Relaxed structures from a DFT study of the gas-phase reaction MoO2Br2 + SiH(OSiH3)3 → MoH(O)2Br + SiBr(OSiH3)3; second reactant: a molecular model of a hydride, surface modeled: silica

They can include metastable forms and fragments. Learned potentials proposed many of the starting structures.

The reactants' complex (2 Br, 10 H, 1 Mo, 5 O and 4 Si atoms, singlet), relaxed in ωB97X-D3(BJ):
22
pbc="F F F"
Mo -1.015 -1.807 2.008
Br -1.214 0.384 3.036
Br -2.099 -2.541 -0.037
O -1.905 -2.68 3.095
O 0.521 -2.423 2.153
Si 0.619 3.048 0.976
H -0.344 3.578 1.971
H 1.605 2.167 1.652
H 1.321 4.167 0.305
O -0.176 2.19 -0.181
Si -0.805 0.732 -0.467
H -2.187 0.647 0.01
O -0.711 0.418 -2.046
Si -0.541 -0.831 -3.104
H -0.007 -0.28 -4.371
H 0.412 -1.823 -2.545
H -1.853 -1.477 -3.346
O 0.092 -0.408 0.358
Si 1.736 -0.718 0.185
H 2.219 0.226 -0.853
H 1.919 -2.111 -0.267
H 2.413 -0.456 1.469
